Relaxed structures from a DFT study of an adlayer of atomic N on Ni/Si-terminated NiSi(010) (axes b < a < c)

They can include metastable forms and reference structures, such as a clean host or a free molecule. Learned potentials proposed many of the starting structures, and made any amorphous part.

A slab (NNi40Si40), relaxed in rev-vdW-DF2 with the first 32 atoms held:
81
Lattice="11.2008 0 0 -5.6004 10.3126 0 0 0 22.5" pbc="T T F"
Ni 1.742 0.04 6
Ni 7.342 0.04 6
Si -0.473 0.931 6
Si 5.128 0.931 6
Ni 1.058 2.618 6
Ni 6.659 2.618 6
Si 3.273 3.509 6
Si 8.873 3.509 6
Ni 1.742 5.196 6
Ni 7.343 5.196 6
Si -0.473 6.087 6
Si 5.128 6.087 6
Ni 1.058 7.774 6
Ni 6.659 7.774 6
Si -2.328 8.666 6
Si 3.273 8.666 6
Si 2.328 1.647 7.682
Si 7.928 1.647 7.682
Ni -1.058 2.538 7.682
Ni 4.542 2.538 7.682
Si 0.473 4.225 7.682
Si 6.073 4.225 7.682
Ni -1.742 5.117 7.682
Ni 3.858 5.117 7.682
Si -3.273 6.803 7.682
Si 2.328 6.803 7.682
Ni -1.058 7.695 7.682
Ni 4.542 7.695 7.682
Si 0.473 9.382 7.682
Si 6.073 9.382 7.682
Ni -1.742 10.273 7.682
Ni 3.858 10.273 7.682
Ni 1.749 0.058 9.341
Si 5.137 0.934 9.344
Ni 6.662 2.618 9.336
Si 3.25 3.509 9.338
Ni 1.731 5.201 9.349
Si 5.15 6.096 9.341
Ni 6.671 7.793 9.347
Si 3.268 8.684 9.346
Ni 7.348 0.047 9.379
Si -0.487 0.945 9.37
Ni 1.04 2.632 9.35
Si 8.871 3.522 9.36
Ni 7.349 5.21 9.377
Si -0.485 6.1 9.373
Ni 1.051 7.787 9.379
Si -2.33 8.671 9.359
Ni 4.539 7.698 10.937
Si 2.326 1.657 11.028
Ni 4.516 2.529 11.01
Si 0.456 4.218 11.039
Si 6.054 4.186 10.993
Ni 3.887 5.101 11.003
Si 2.375 6.784 10.997
Si 0.443 9.395 11.048
Si 6.087 9.406 11.012
Ni -1.737 10.292 11.023
Si 7.925 1.64 11.061
Ni -1.097 2.558 11.057
Ni -1.756 5.143 11.074
Si -3.303 6.834 11.084
Ni -1.087 7.708 11.065
Ni 3.895 10.273 11.091
Ni 1.781 5.219 12.548
Ni 1.123 7.804 12.515
Ni 7.36 0.042 12.59
Ni 1.729 0.117 12.586
Ni 1.084 2.672 12.588
Ni 6.627 2.654 12.591
Ni 7.211 5.249 12.57
Si -0.334 6.082 12.648
Ni 6.601 7.852 12.626
Si 5.214 0.892 12.684
Si -0.391 0.952 12.688
Si 3.232 3.471 12.695
Si 8.728 3.531 12.671
Si 3.266 8.601 12.726
Si -2.47 8.672 12.657
Si 5.041 5.987 12.802
N 4.687 7.651 13.181

A slab (NNi40Si40), relaxed in rev-vdW-DF2 with the first 32 atoms held:
81
Lattice="11.2008 0 0 -5.6004 10.3126 0 0 0 22.5" pbc="T T F"
Ni 1.742 0.04 6
Ni 7.342 0.04 6
Si -0.473 0.931 6
Si 5.128 0.931 6
Ni 1.058 2.618 6
Ni 6.659 2.618 6
Si 3.273 3.509 6
Si 8.873 3.509 6
Ni 1.742 5.196 6
Ni 7.343 5.196 6
Si -0.473 6.087 6
Si 5.128 6.087 6
Ni 1.058 7.774 6
Ni 6.659 7.774 6
Si -2.328 8.666 6
Si 3.273 8.666 6
Si 2.328 1.647 7.682
Si 7.928 1.647 7.682
Ni -1.058 2.538 7.682
Ni 4.542 2.538 7.682
Si 0.473 4.225 7.682
Si 6.073 4.225 7.682
Ni -1.742 5.117 7.682
Ni 3.858 5.117 7.682
Si -3.273 6.803 7.682
Si 2.328 6.803 7.682
Ni -1.058 7.695 7.682
Ni 4.542 7.695 7.682
Si 0.473 9.382 7.682
Si 6.073 9.382 7.682
Ni -1.742 10.273 7.682
Ni 3.858 10.273 7.682
Si 5.147 0.959 9.34
Si 3.245 3.504 9.334
Ni 1.726 5.2 9.339
Si 5.163 6.081 9.343
Ni 1.041 7.792 9.324
Ni 6.661 7.785 9.347
Si -2.333 8.674 9.343
Si 3.26 8.692 9.335
Ni 1.743 0.051 9.354
Ni 7.351 0.056 9.375
Si -0.472 0.927 9.373
Ni 1.045 2.63 9.36
Ni 6.676 2.64 9.383
Si 8.893 3.521 9.373
Ni 7.356 5.2 9.379
Si -0.477 6.082 9.359
Ni 3.851 5.125 10.948
Ni 4.535 7.692 10.937
Si 2.326 1.639 11.034
Ni 4.522 2.561 11.025
Si -3.24 6.819 11.027
Si 2.299 6.817 10.968
Ni -1.073 7.681 11.016
Si 0.443 9.37 11.026
Ni -1.731 10.294 10.989
Si 7.96 1.618 11.059
Ni -1.056 2.547 11.062
Si 0.523 4.231 11.085
Si 6.024 4.278 11.056
Ni -1.716 5.122 11.087
Si 6.112 9.331 11.055
Ni 3.91 10.25 11.091
Ni 6.634 2.652 12.535
Ni 7.337 0.032 12.57
Ni 1.76 0.056 12.585
Si 5.208 0.885 12.645
Ni 1.079 2.646 12.6
Si 8.738 3.512 12.631
Ni 1.922 5.287 12.65
Ni 7.283 5.28 12.624
Ni 1.048 7.813 12.55
Si -0.36 0.907 12.689
Si 3.207 3.424 12.684
Si -0.301 6.041 12.676
Ni 6.703 7.738 12.651
Si 3.199 8.582 12.723
Si -2.362 8.676 12.657
Si 4.241 6.357 12.924
N 5.894 6.229 13.366

A slab (N4Ni40Si40), relaxed in rev-vdW-DF2 with the first 32 atoms held:
84
Lattice="11.2008 0 0 -5.6004 10.3126 0 0 0 22.5" pbc="T T F"
Ni 1.742 0.04 6
Ni 7.342 0.04 6
Si -0.473 0.931 6
Si 5.128 0.931 6
Ni 1.058 2.618 6
Ni 6.659 2.618 6
Si 3.273 3.509 6
Si 8.873 3.509 6
Ni 1.742 5.196 6
Ni 7.343 5.196 6
Si -0.473 6.087 6
Si 5.128 6.087 6
Ni 1.058 7.774 6
Ni 6.659 7.774 6
Si -2.328 8.666 6
Si 3.273 8.666 6
Si 2.328 1.647 7.682
Si 7.928 1.647 7.682
Ni -1.058 2.538 7.682
Ni 4.542 2.538 7.682
Si 0.473 4.225 7.682
Si 6.073 4.225 7.682
Ni -1.742 5.117 7.682
Ni 3.858 5.117 7.682
Si -3.273 6.803 7.682
Si 2.328 6.803 7.682
Ni -1.058 7.695 7.682
Ni 4.542 7.695 7.682
Si 0.473 9.382 7.682
Si 6.073 9.382 7.682
Ni -1.742 10.273 7.682
Ni 3.858 10.273 7.682
Ni 7.325 0.034 9.341
Ni 1.062 2.623 9.334
Si 3.269 3.508 9.349
Ni 7.353 5.209 9.347
Si 5.157 6.1 9.329
Ni 6.672 7.797 9.32
Ni 1.755 0.061 9.387
Si -0.48 0.942 9.361
Si 5.118 0.937 9.371
Ni 6.658 2.626 9.358
Si 8.884 3.516 9.364
Ni 1.741 5.206 9.352
Si -0.49 6.123 9.361
Ni 1.041 7.795 9.403
Si -2.294 8.693 9.393
Si 3.266 8.671 9.352
Si 7.966 1.624 10.967
Ni -1.089 2.497 11.007
Si 0.429 4.212 10.965
Si 6.115 4.259 11.022
Ni -1.746 5.128 10.972
Ni 3.889 5.111 11.008
Si -3.306 6.845 11.03
Si 2.382 6.811 10.986
Ni 4.523 7.655 10.976
Si 6.029 9.369 10.958
Ni 3.88 10.222 10.992
Ni 3.86 0.027 11.111
Si 2.319 1.719 11.07
Ni 4.559 2.577 11.059
Ni -1.081 7.721 11.15
Si 0.472 9.412 11.092
Ni 1.578 0.129 12.516
Ni 6.84 2.728 12.535
Ni 1.672 5.26 12.482
Ni 7.38 0.106 12.608
Si 5.333 1.017 12.623
Ni 1.036 2.713 12.616
Ni 7.338 5.292 12.634
Ni 1.152 7.784 12.555
Ni 6.593 7.852 12.603
Si -2.541 8.72 12.612
Si 3.15 3.55 12.663
Si 5.166 5.894 12.748
Si -0.467 6.05 12.725
Si 10.647 0.735 12.986
Si 8.966 3.423 13.011
Si 3.305 8.403 13.003
N -0.838 2.418 13.212
N -1.908 5.122 13.167
N 3.622 10.082 13.212
N 4.754 7.473 13.275

A slab (N4Ni40Si40), relaxed in rev-vdW-DF2 with the first 32 atoms held:
84
Lattice="11.2008 0 0 -5.6004 10.3126 0 0 0 22.5" pbc="T T F"
Ni 1.742 0.04 6
Ni 7.342 0.04 6
Si -0.473 0.931 6
Si 5.128 0.931 6
Ni 1.058 2.618 6
Ni 6.659 2.618 6
Si 3.273 3.509 6
Si 8.873 3.509 6
Ni 1.742 5.196 6
Ni 7.343 5.196 6
Si -0.473 6.087 6
Si 5.128 6.087 6
Ni 1.058 7.774 6
Ni 6.659 7.774 6
Si -2.328 8.666 6
Si 3.273 8.666 6
Si 2.328 1.647 7.682
Si 7.928 1.647 7.682
Ni -1.058 2.538 7.682
Ni 4.542 2.538 7.682
Si 0.473 4.225 7.682
Si 6.073 4.225 7.682
Ni -1.742 5.117 7.682
Ni 3.858 5.117 7.682
Si -3.273 6.803 7.682
Si 2.328 6.803 7.682
Ni -1.058 7.695 7.682
Ni 4.542 7.695 7.682
Si 0.473 9.382 7.682
Si 6.073 9.382 7.682
Ni -1.742 10.273 7.682
Ni 3.858 10.273 7.682
Ni 7.345 0.045 9.35
Si -0.455 0.943 9.343
Ni 1.072 2.63 9.339
Ni 1.041 7.782 9.347
Ni 6.654 7.777 9.323
Si 3.249 8.66 9.327
Ni 1.776 0.064 9.383
Si 5.095 0.962 9.388
Ni 6.653 2.632 9.387
Si 3.282 3.53 9.379
Si 8.868 3.533 9.36
Ni 1.731 5.213 9.374
Ni 7.319 5.205 9.36
Si -0.502 6.096 9.372
Si 5.117 6.089 9.356
Si -2.322 8.683 9.352
Si 6.082 9.352 10.949
Si 7.994 1.624 10.974
Ni -1.081 2.502 10.982
Si 0.41 4.227 10.966
Ni -1.755 5.098 11.025
Si -3.312 6.832 11.029
Ni -1.094 7.688 10.974
Ni 4.505 7.69 10.953
Si 0.461 9.381 11.003
Ni 3.911 10.231 11.042
Si 2.325 1.691 11.076
Ni 4.534 2.589 11.118
Si 6.072 4.284 11.064
Ni 3.831 5.159 11.091
Si 2.285 6.857 11.059
Ni -1.727 10.294 11.131
Ni 1.688 0.074 12.543
Ni 7.411 0.058 12.525
Ni 6.798 2.676 12.508
Ni 1.537 5.297 12.541
Si 5.328 0.947 12.633
Ni 0.999 2.696 12.601
Ni 6.665 7.886 12.632
Si 3.067 3.59 12.653
Ni 7.273 5.311 12.664
Ni 1.044 7.867 12.653
Si -2.362 8.626 12.719
Si 3.245 8.595 12.733
Si 10.746 0.762 12.763
Si 5.126 6.048 12.788
Si 8.913 3.322 12.992
Si -0.596 5.999 13.008
N -2.014 5.009 13.212
N -0.921 7.699 13.171
N 4.707 7.689 13.182
N -0.857 2.359 13.257

A slab (N4Ni40Si40), relaxed in rev-vdW-DF2 with the first 32 atoms held:
84
Lattice="11.2008 0 0 -5.6004 10.3126 0 0 0 22.5" pbc="T T F"
Ni 1.742 0.04 6
Ni 7.342 0.04 6
Si -0.473 0.931 6
Si 5.128 0.931 6
Ni 1.058 2.618 6
Ni 6.659 2.618 6
Si 3.273 3.509 6
Si 8.873 3.509 6
Ni 1.742 5.196 6
Ni 7.343 5.196 6
Si -0.473 6.087 6
Si 5.128 6.087 6
Ni 1.058 7.774 6
Ni 6.659 7.774 6
Si -2.328 8.666 6
Si 3.273 8.666 6
Si 2.328 1.647 7.682
Si 7.928 1.647 7.682
Ni -1.058 2.538 7.682
Ni 4.542 2.538 7.682
Si 0.473 4.225 7.682
Si 6.073 4.225 7.682
Ni -1.742 5.117 7.682
Ni 3.858 5.117 7.682
Si -3.273 6.803 7.682
Si 2.328 6.803 7.682
Ni -1.058 7.695 7.682
Ni 4.542 7.695 7.682
Si 0.473 9.382 7.682
Si 6.073 9.382 7.682
Ni -1.742 10.273 7.682
Ni 3.858 10.273 7.682
Ni 1.763 0.054 9.35
Ni 1.736 5.207 9.335
Si 5.132 6.081 9.347
Ni 6.655 7.777 9.311
Si 3.261 8.663 9.337
Ni 7.344 0.036 9.374
Si -0.464 0.959 9.355
Si 5.134 0.957 9.365
Ni 1.074 2.643 9.355
Ni 6.676 2.636 9.396
Si 3.283 3.527 9.361
Si 8.884 3.528 9.369
Ni 7.334 5.206 9.372
Si -0.493 6.102 9.358
Ni 1.028 7.788 9.379
Si -2.315 8.671 9.37
Si 6.073 9.348 10.94
Si 8.017 1.635 10.99
Si 2.324 1.694 11.027
Ni -1.048 2.542 11.009
Si 0.482 4.281 11.023
Ni -1.751 5.131 10.986
Ni 3.892 5.106 10.997
Si -3.339 6.829 11.048
Si 2.328 6.776 10.989
Ni 4.511 7.662 10.958
Si 0.425 9.374 11.046
Ni 3.861 0.004 11.063
Ni 4.566 2.571 11.089
Si 6.085 4.304 11.087
Ni -1.117 7.688 11.108
Ni 3.912 10.23 11.056
Ni 7.416 0.034 12.519
Ni 1.65 0.125 12.51
Ni 6.834 2.699 12.523
Ni 1.077 7.784 12.534
Si 5.333 0.964 12.632
Ni 1.085 2.717 12.622
Ni 1.694 5.278 12.648
Ni 6.595 7.876 12.62
Si -2.505 8.696 12.632
Ni 7.249 5.324 12.723
Si -0.478 6.047 12.733
Si 3.238 8.549 12.735
Si 10.718 0.817 12.774
Si 3.224 3.404 12.761
Si 8.95 3.433 13.004
Si 5.043 5.966 12.984
N -0.824 2.445 13.224
N -1.943 5.135 13.172
N 4.693 7.659 13.166
N 3.608 5.001 13.267

A slab (N4Ni40Si40), relaxed in rev-vdW-DF2 with the first 32 atoms held:
84
Lattice="11.2008 0 0 -5.6004 10.3126 0 0 0 22.5" pbc="T T F"
Ni 1.742 0.04 6
Ni 7.342 0.04 6
Si -0.473 0.931 6
Si 5.128 0.931 6
Ni 1.058 2.618 6
Ni 6.659 2.618 6
Si 3.273 3.509 6
Si 8.873 3.509 6
Ni 1.742 5.196 6
Ni 7.343 5.196 6
Si -0.473 6.087 6
Si 5.128 6.087 6
Ni 1.058 7.774 6
Ni 6.659 7.774 6
Si -2.328 8.666 6
Si 3.273 8.666 6
Si 2.328 1.647 7.682
Si 7.928 1.647 7.682
Ni -1.058 2.538 7.682
Ni 4.542 2.538 7.682
Si 0.473 4.225 7.682
Si 6.073 4.225 7.682
Ni -1.742 5.117 7.682
Ni 3.858 5.117 7.682
Si -3.273 6.803 7.682
Si 2.328 6.803 7.682
Ni -1.058 7.695 7.682
Ni 4.542 7.695 7.682
Si 0.473 9.382 7.682
Si 6.073 9.382 7.682
Ni -1.742 10.273 7.682
Ni 3.858 10.273 7.682
Ni 1.749 0.046 9.342
Ni 7.349 0.046 9.342
Si -0.471 0.925 9.34
Si 5.129 0.925 9.34
Ni 1.033 2.619 9.339
Ni 6.633 2.619 9.339
Si 3.264 3.525 9.361
Si 8.865 3.525 9.361
Ni 1.732 5.213 9.383
Ni 7.332 5.213 9.383
Si -0.468 6.122 9.361
Si 5.132 6.122 9.361
Ni 1.081 7.796 9.369
Ni 6.682 7.796 9.368
Si -2.312 8.671 9.364
Si 3.288 8.671 9.364
Si 2.311 1.633 11.008
Si 7.912 1.633 11.007
Si 0.416 4.188 10.975
Si 6.016 4.188 10.976
Ni -1.047 7.708 11.014
Ni 4.554 7.708 11.015
Si -5.073 9.41 11.048
Si 0.527 9.41 11.048
Ni -1.708 10.26 10.969
Ni 3.893 10.26 10.968
Ni -1.111 2.507 11.065
Ni 4.489 2.507 11.065
Ni -1.746 5.146 11.055
Ni 3.854 5.147 11.055
Si -3.25 6.887 11.068
Si 2.351 6.888 11.069
Ni 1.006 2.649 12.549
Ni 6.607 2.649 12.549
Ni 1.673 5.241 12.488
Ni 7.273 5.241 12.488
Si 3.131 3.501 12.64
Si 8.731 3.501 12.64
Ni 1.732 0.13 12.66
Ni 7.333 0.13 12.659
Si -0.455 0.866 12.729
Si 5.145 0.866 12.73
Ni 1.183 7.885 12.71
Ni 6.783 7.885 12.709
Si -0.435 5.985 12.763
Si 5.165 5.984 12.763
Si -2.229 8.572 12.98
Si 3.373 8.573 12.981
N -0.785 7.604 13.239
N 4.815 7.604 13.239
N -1.91 10.27 13.168
N 3.691 10.27 13.166

A slab (N6Ni40Si40), relaxed in rev-vdW-DF2 with the first 32 atoms held:
86
Lattice="11.2008 0 0 -5.6004 10.3126 0 0 0 22.5" pbc="T T F"
Ni 1.742 0.04 6
Ni 7.342 0.04 6
Si -0.473 0.931 6
Si 5.128 0.931 6
Ni 1.058 2.618 6
Ni 6.659 2.618 6
Si 3.273 3.509 6
Si 8.873 3.509 6
Ni 1.742 5.196 6
Ni 7.343 5.196 6
Si -0.473 6.087 6
Si 5.128 6.087 6
Ni 1.058 7.774 6
Ni 6.659 7.774 6
Si -2.328 8.666 6
Si 3.273 8.666 6
Si 2.328 1.647 7.682
Si 7.928 1.647 7.682
Ni -1.058 2.538 7.682
Ni 4.542 2.538 7.682
Si 0.473 4.225 7.682
Si 6.073 4.225 7.682
Ni -1.742 5.117 7.682
Ni 3.858 5.117 7.682
Si -3.273 6.803 7.682
Si 2.328 6.803 7.682
Ni -1.058 7.695 7.682
Ni 4.542 7.695 7.682
Si 0.473 9.382 7.682
Si 6.073 9.382 7.682
Ni -1.742 10.273 7.682
Ni 3.858 10.273 7.682
Ni 7.344 0.04 9.333
Ni 1.054 2.628 9.32
Ni 1.75 0.054 9.35
Si -0.468 0.927 9.354
Si 5.119 0.943 9.354
Ni 6.641 2.624 9.377
Si 3.283 3.52 9.376
Si 8.869 3.52 9.364
Ni 1.744 5.216 9.381
Ni 7.332 5.205 9.356
Si -0.488 6.12 9.37
Si 5.143 6.106 9.354
Ni 1.071 7.791 9.359
Ni 6.671 7.799 9.351
Si -2.312 8.676 9.371
Si 3.286 8.671 9.359
Si 0.397 4.219 10.943
Si 7.957 1.614 10.977
Si 2.286 1.669 11.031
Ni -1.094 2.485 10.994
Si 6.087 4.227 11.042
Ni -1.75 5.107 10.998
Si -3.275 6.866 11.034
Si 2.346 6.893 11.05
Ni -1.065 7.694 11.021
Ni 4.557 7.698 11.004
Si -5.076 9.422 11.044
Si 0.498 9.407 11.031
Ni 3.908 10.229 10.995
Ni -1.735 10.286 10.979
Ni 4.524 2.543 11.12
Ni 3.862 5.154 11.066
Ni 1.584 5.291 12.48
Ni 7.314 0.108 12.636
Ni 6.759 2.645 12.551
Ni 1.007 2.711 12.581
Si 3.074 3.563 12.592
Ni 7.332 5.279 12.605
Ni 1.679 0.154 12.692
Si 5.153 0.886 12.716
Si 5.228 5.975 12.722
Ni 1.146 7.861 12.687
Ni 6.783 7.906 12.696
Si 10.679 0.705 12.959
Si 8.902 3.29 12.994
Si -0.546 5.918 12.973
Si 3.332 8.428 12.984
Si -2.237 8.594 12.973
N -0.841 2.373 13.194
N -1.991 4.972 13.195
N -0.806 7.61 13.192
N 3.612 10.105 13.193
N -1.92 10.295 13.157
N 4.819 7.543 13.272

A slab (N6Ni40Si40), relaxed in rev-vdW-DF2 with the first 32 atoms held:
86
Lattice="11.2008 0 0 -5.6004 10.3126 0 0 0 22.5" pbc="T T F"
Ni 1.742 0.04 6
Ni 7.342 0.04 6
Si -0.473 0.931 6
Si 5.128 0.931 6
Ni 1.058 2.618 6
Ni 6.659 2.618 6
Si 3.273 3.509 6
Si 8.873 3.509 6
Ni 1.742 5.196 6
Ni 7.343 5.196 6
Si -0.473 6.087 6
Si 5.128 6.087 6
Ni 1.058 7.774 6
Ni 6.659 7.774 6
Si -2.328 8.666 6
Si 3.273 8.666 6
Si 2.328 1.647 7.682
Si 7.928 1.647 7.682
Ni -1.058 2.538 7.682
Ni 4.542 2.538 7.682
Si 0.473 4.225 7.682
Si 6.073 4.225 7.682
Ni -1.742 5.117 7.682
Ni 3.858 5.117 7.682
Si -3.273 6.803 7.682
Si 2.328 6.803 7.682
Ni -1.058 7.695 7.682
Ni 4.542 7.695 7.682
Si 0.473 9.382 7.682
Si 6.073 9.382 7.682
Ni -1.742 10.273 7.682
Ni 3.858 10.273 7.682
Ni 1.035 2.612 9.32
Ni 6.635 2.612 9.32
Si 3.253 3.518 9.338
Si 8.853 3.518 9.338
Ni 1.727 0.048 9.354
Ni 7.327 0.049 9.354
Si -0.495 0.919 9.363
Si 5.105 0.919 9.363
Ni 1.755 5.22 9.386
Ni 7.356 5.22 9.386
Si -0.474 6.119 9.367
Si 5.126 6.118 9.367
Ni 1.074 7.798 9.371
Ni 6.674 7.798 9.371
Si -2.319 8.686 9.37
Si 3.281 8.686 9.37
Si 0.449 4.193 10.947
Si 6.049 4.193 10.947
Si 2.259 1.648 11.033
Si 7.86 1.648 11.033
Ni -1.114 2.516 10.96
Ni 4.486 2.516 10.96
Ni -1.053 7.706 11.018
Ni 4.548 7.706 11.018
Ni -1.741 10.265 11.018
Ni 3.86 10.265 11.018
Ni -1.723 5.108 11.094
Ni 3.878 5.108 11.095
Si -3.242 6.871 11.052
Si 2.359 6.871 11.052
Si -5.115 9.445 11.058
Si 0.486 9.445 11.058
Ni 1.718 5.232 12.499
Ni 7.318 5.232 12.499
Ni 1.036 2.716 12.623
Ni 6.636 2.715 12.624
Ni 1.593 0.162 12.726
Ni 7.194 0.162 12.727
Si 3.22 3.443 12.705
Si 8.82 3.443 12.705
Si -0.398 5.971 12.748
Si 5.203 5.972 12.748
Ni 1.144 7.874 12.671
Ni 6.745 7.875 12.671
Si 5.004 0.834 12.966
Si 10.604 0.835 12.967
Si -2.283 8.492 12.978
Si 3.317 8.491 12.978
N -0.923 2.534 13.148
N 4.677 2.532 13.149
N -0.812 7.566 13.246
N 4.789 7.567 13.246
N -2.044 10.184 13.194
N 3.557 10.183 13.194

A slab (N6Ni40Si40), relaxed in rev-vdW-DF2 with the first 32 atoms held:
86
Lattice="11.2008 0 0 -5.6004 10.3126 0 0 0 22.5" pbc="T T F"
Ni 1.742 0.04 6
Ni 7.342 0.04 6
Si -0.473 0.931 6
Si 5.128 0.931 6
Ni 1.058 2.618 6
Ni 6.659 2.618 6
Si 3.273 3.509 6
Si 8.873 3.509 6
Ni 1.742 5.196 6
Ni 7.343 5.196 6
Si -0.473 6.087 6
Si 5.128 6.087 6
Ni 1.058 7.774 6
Ni 6.659 7.774 6
Si -2.328 8.666 6
Si 3.273 8.666 6
Si 2.328 1.647 7.682
Si 7.928 1.647 7.682
Ni -1.058 2.538 7.682
Ni 4.542 2.538 7.682
Si 0.473 4.225 7.682
Si 6.073 4.225 7.682
Ni -1.742 5.117 7.682
Ni 3.858 5.117 7.682
Si -3.273 6.803 7.682
Si 2.328 6.803 7.682
Ni -1.058 7.695 7.682
Ni 4.542 7.695 7.682
Si 0.473 9.382 7.682
Si 6.073 9.382 7.682
Ni -1.742 10.273 7.682
Ni 3.858 10.273 7.682
Ni 1.742 0.038 9.343
Ni 7.351 0.042 9.33
Si 5.123 0.932 9.346
Ni 1.042 2.633 9.329
Ni 1.736 5.225 9.342
Si -0.472 0.926 9.358
Ni 6.64 2.625 9.376
Si 3.256 3.522 9.354
Si 8.876 3.539 9.358
Ni 7.342 5.208 9.413
Si -0.49 6.114 9.378
Si 5.128 6.112 9.367
Ni 1.067 7.798 9.353
Ni 6.682 7.783 9.374
Si -2.322 8.662 9.362
Si 3.299 8.677 9.369
Si 2.246 1.639 11.006
Si 7.962 1.615 10.973
Ni -1.061 2.539 10.972
Si 5.977 4.22 10.992
Si 0.499 4.264 10.998
Ni 3.848 5.12 11.001
Si 2.333 6.883 11.025
Ni -1.063 7.708 11.017
Ni 4.555 7.686 11.015
Si 0.508 9.415 11.026
Ni 3.915 10.242 11.011
Ni -1.741 10.269 10.971
Ni 4.473 2.496 11.082
Ni -1.732 5.121 11.143
Si -3.26 6.859 11.095
Si -5.076 9.413 11.062
Ni 6.67 2.634 12.486
Ni 7.246 5.195 12.532
Ni 7.311 0.123 12.639
Ni 1.04 2.737 12.617
Ni 1.73 5.324 12.609
Ni 1.646 0.18 12.716
Si 5.136 0.867 12.715
Si 3.182 3.381 12.728
Si 8.829 3.427 12.714
Ni 1.179 7.903 12.684
Ni 6.78 7.886 12.72
Si -0.392 6.02 12.756
Si 10.649 0.835 12.971
Si 5.106 5.855 13
Si 3.369 8.48 12.961
Si -2.242 8.579 12.979
N -1.945 10.284 13.149
N -0.903 2.531 13.152
N 3.627 4.955 13.249
N 4.834 7.546 13.199
N -0.784 7.627 13.236
N 3.626 10.165 13.198

A slab (N6Ni40Si40), relaxed in rev-vdW-DF2 with the first 32 atoms held:
86
Lattice="11.2008 0 0 -5.6004 10.3126 0 0 0 22.5" pbc="T T F"
Ni 1.742 0.04 6
Ni 7.342 0.04 6
Si -0.473 0.931 6
Si 5.128 0.931 6
Ni 1.058 2.618 6
Ni 6.659 2.618 6
Si 3.273 3.509 6
Si 8.873 3.509 6
Ni 1.742 5.196 6
Ni 7.343 5.196 6
Si -0.473 6.087 6
Si 5.128 6.087 6
Ni 1.058 7.774 6
Ni 6.659 7.774 6
Si -2.328 8.666 6
Si 3.273 8.666 6
Si 2.328 1.647 7.682
Si 7.928 1.647 7.682
Ni -1.058 2.538 7.682
Ni 4.542 2.538 7.682
Si 0.473 4.225 7.682
Si 6.073 4.225 7.682
Ni -1.742 5.117 7.682
Ni 3.858 5.117 7.682
Si -3.273 6.803 7.682
Si 2.328 6.803 7.682
Ni -1.058 7.695 7.682
Ni 4.542 7.695 7.682
Si 0.473 9.382 7.682
Si 6.073 9.382 7.682
Ni -1.742 10.273 7.682
Ni 3.858 10.273 7.682
Ni 7.344 0.06 9.333
Ni 6.649 2.632 9.332
Ni 1.731 5.214 9.344
Ni 1.052 7.786 9.341
Ni 6.656 7.772 9.349
Si -2.341 8.676 9.347
Ni 1.743 0.052 9.39
Si -0.486 0.946 9.37
Si 5.114 0.939 9.363
Ni 1.057 2.628 9.359
Si 3.259 3.52 9.357
Si 8.879 3.537 9.357
Ni 7.344 5.209 9.392
Si -0.489 6.091 9.373
Si 5.105 6.096 9.373
Si 3.275 8.681 9.364
Si 7.912 1.686 11.005
Ni 4.493 2.508 10.999
Ni -1.065 2.558 10.982
Si 6.017 4.222 10.977
Si 0.515 4.259 11.035
Ni 3.845 5.09 11.019
Si 2.297 6.848 11.031
Ni -1.066 7.719 10.969
Ni 4.499 7.659 11.003
Si 0.52 9.408 10.993
Si 6.024 9.368 10.984
Ni 3.867 10.264 11.015
Si 2.305 1.683 11.066
Ni -1.725 5.122 11.144
Si -3.277 6.828 11.064
Ni -1.743 10.265 11.109
Ni 1.594 0.091 12.567
Ni 7.32 0.146 12.616
Ni 6.671 2.704 12.616
Ni 7.227 5.223 12.555
Ni 6.676 7.841 12.628
Si 5.195 0.791 12.736
Ni 1.1 2.712 12.677
Si 8.84 3.456 12.722
Ni 1.688 5.329 12.658
Ni 1.135 7.927 12.67
Si -2.369 8.639 12.719
Si -0.443 6.09 12.775
Si 10.644 0.836 12.993
Si 3.289 3.279 12.984
Si 5.07 5.861 12.993
Si 3.33 8.491 12.958
N -0.892 2.539 13.157
N 3.591 4.957 13.194
N 4.773 7.544 13.202
N -0.883 7.728 13.161
N 3.613 10.174 13.19
N 4.756 2.362 13.266
